Relaxed crystal structures

CdSbS2Br (C2/m), relaxed in PBE:
{"group": "C2/m", "cell": {"a": 13.243, "b": 3.974, "c": 9.882, "beta": 91.58}, "sites": [["Cd", "2a", 0, 0, 0], ["Cd", "2c", 0, 0, 0.5], ["Sb", "4i", 0.2876, 0, 0.1822], ["S", "4i", 0.0848, 0, 0.7637], ["S", "4i", 0.3538, 0, 0.9478], ["Br", "4i", 0.3671, 0, 0.5733]]}

MnSbS2Br (C2/m), relaxed in PBE:
{"group": "C2/m", "cell": {"a": 12.755, "b": 3.868, "c": 9.536, "beta": 92.25}, "sites": [["Mn", "2a", 0, 0, 0], ["Mn", "2c", 0, 0, 0.5], ["Sb", "4i", 0.293, 0, 0.1899], ["S", "4i", 0.0707, 0, 0.7594], ["S", "4i", 0.3622, 0, 0.9476], ["Br", "4i", 0.3675, 0, 0.5633]]}

La5Sb3Br (P63/mcm), relaxed in PBE:
{"group": "P6_3/mcm", "cell": {"a": 9.674, "c": 6.799}, "sites": [["La", "4d", "1/3", "2/3", 0], ["La", "6g", 0.275, 0, 0.25], ["Sb", "6g", 0.6172, 0, 0.25], ["Br", "2b", 0, 0, 0]]}

CaLaSbBr2 (P21/m), relaxed in PBE:
{"group": "P2_1/m", "cell": {"a": 7.751, "b": 4.534, "c": 10.651, "beta": 90}, "sites": [["Sb", "2e", 0.2529, 0.25, -0.0011], ["La", "2e", 0.5867, 0.25, 0.1739], ["Ca", "2e", 0.0841, 0.75, 0.1722], ["Br", "2e", 0.4103, 0.75, 0.327], ["Br", "2e", 0.9291, 0.25, 0.3193]]}

W3SbS4Br (P31m), relaxed in PBE:
{"group": "P31m", "cell": {"a": 5.644, "c": 8.123}, "sites": [["W", "3c", 0.3473, 0, 0.5], ["Sb", "1a", 0, 0, 0.7422], ["Br", "1a", 0, 0, 0.2902], ["S", "2b", "1/3", "2/3", 0.6934], ["S", "2b", "1/3", "2/3", 0.3082]]}

Hf2SbS4Br3 (P-3), relaxed in PBE:
{"group": "P-3", "cell": {"a": 7.32, "c": 14.396}, "sites": [["Hf", "1a", 0, 0, 0], ["Hf", "3e", 0.5, 0, 0], ["S", "6g", 0.1667, 0.3333, 0.1002], ["S", "2d", "1/3", "2/3", 0.8999], ["Sb", "2d", "1/3", "2/3", 0.5154], ["Br", "6g", 0.3656, 0.0297, 0.3842]]}

HfBr4 (P2/c), no spin, relaxed in PBE:
{"group": "P2/c", "cell": {"a": 7.385, "b": 8.82, "c": 6.652, "beta": 105.5}, "sites": [["Hf", "2e", 0, 0.144, 0.25], ["Br", "4g", 0.206, 0.0971, 0.9846], ["Br", "4g", 0.7695, 0.3263, 0.0419]]}

SbSBr (Pnma), relaxed in PBE:
{"group": "Pnma", "cell": {"a": 8.533, "b": 3.988, "c": 10.945}, "sites": [["Sb", "4c", 0.0976, 0.25, 0.1286], ["S", "4c", 0.8338, 0.25, 0.0288], ["Br", "4c", 0.5436, 0.25, 0.7931]]}

Hf2SbS5Br (P21/m), relaxed in PBE:
{"group": "P2_1/m", "cell": {"a": 12.598, "b": 3.73, "c": 12.778, "beta": 106.92}, "sites": [["Hf", "2e", 0.1237, 0.25, -0.0025], ["Hf", "2e", 0.6256, 0.25, 0.0028], ["S", "2e", 0.3266, 0.25, 0.1157], ["S", "2e", 0.5759, 0.75, 0.1176], ["S", "2e", 0.8275, 0.25, 0.119], ["S", "2e", 0.0785, 0.75, 0.1163], ["Sb", "2e", 0.6193, 0.25, 0.6002], ["S", "2e", 0.5351, 0.25, 0.3986], ["Br", "2e", 0.7755, 0.75, 0.5607]]}

Hf2SbS5Br (Pc), relaxed in PBE:
{"group": "Pc", "cell": {"a": 13.957, "b": 7.275, "c": 6.45, "beta": 94.17}, "sites": [["Hf", "2a", 0, 0.1248, 0], ["Hf", "2a", -0.0001, 0.6251, 0.0002], ["S", "2a", 0.1029, 0.1251, 0.348], ["S", "2a", 0.103, 0.6249, 0.3482], ["S", "2a", 0.8971, 0.125, 0.6522], ["S", "2a", 0.8969, 0.625, 0.652], ["Sb", "2a", 0.4908, 0.885, 0.8998], ["S", "2a", 0.3805, 0.9347, 0.1777], ["Br", "2a", 0.6152, 0.1495, 0.9832]]}

Hf2SbS5Br (P1), relaxed in PBE:
{"group": "P1", "cell": {"a": 7.238, "b": 6.326, "c": 13.846, "alpha": 93.75, "beta": 89.89, "gamma": 89.96}, "sites": [["Hf", "1a", 0, 0, 0], ["Hf", "1a", 0.5, -0.0004, -0.0001], ["Hf", "1a", 0.2498, 0.4998, -0.0003], ["Hf", "1a", 0.7501, 0.5, -0.0002], ["S", "1a", -0.0003, 0.3478, 0.1049], ["S", "1a", 0.4996, 0.3477, 0.105], ["S", "1a", 0.2496, 0.8475, 0.1051], ["S", "1a", 0.7496, 0.8476, 0.1051], ["S", "1a", 0.0003, 0.6524, 0.8945], ["S", "1a", 0.5003, 0.6522, 0.8946], ["S", "1a", 0.2504, 0.1519, 0.8946], ["S", "1a", 0.7502, 0.1521, 0.8946], ["Sb", "1a", 0.9785, 0.2258, 0.5024], ["Sb", "1a", 0.4791, 0.4001, 0.4675], ["S", "1a", 0.242, 0.168, 0.3886], ["S", "1a", 0.7421, 0.2333, 0.3749], ["Br", "1a", 0.0264, 0.6296, 0.5468], ["Br", "1a", 0.5282, 0.2207, 0.628]]}

W5Sb2S11Br2 (P1), relaxed in PBE:
{"group": "P1", "cell": {"a": 5.501, "b": 8.433, "c": 14.18, "alpha": 84.17, "beta": 93.22, "gamma": 109.04}, "sites": [["W", "1a", 0, 0, 0], ["W", "1a", 0.6001, 0.1998, 0.0001], ["W", "1a", 0.2, 0.3998, 0.0001], ["W", "1a", 0.8, 0.5998, 0.0001], ["W", "1a", 0.3999, 0.7999, 0.0002], ["S", "1a", 0.3407, -0.0175, 0.1116], ["S", "1a", 0.941, 0.1824, 0.1116], ["S", "1a", 0.541, 0.3823, 0.1117], ["S", "1a", 0.1409, 0.5823, 0.1117], ["S", "1a", 0.7411, 0.7825, 0.1115], ["S", "1a", 0.3263, 0.0174, 0.8886], ["S", "1a", 0.9262, 0.2175, 0.8885], ["S", "1a", 0.5262, 0.4173, 0.8886], ["S", "1a", 0.1262, 0.6173, 0.8886], ["S", "1a", 0.7259, 0.8173, 0.8886], ["S", "1a", -0.0154, -0.0184, 0.6182], ["Sb", "1a", 0.2914, 0.1026, 0.4885], ["Sb", "1a", 0.5531, 0.846, 0.5506], ["Br", "1a", 0.5916, 0.3426, 0.5774], ["Br", "1a", 0.6734, 0.8352, 0.3796]]}
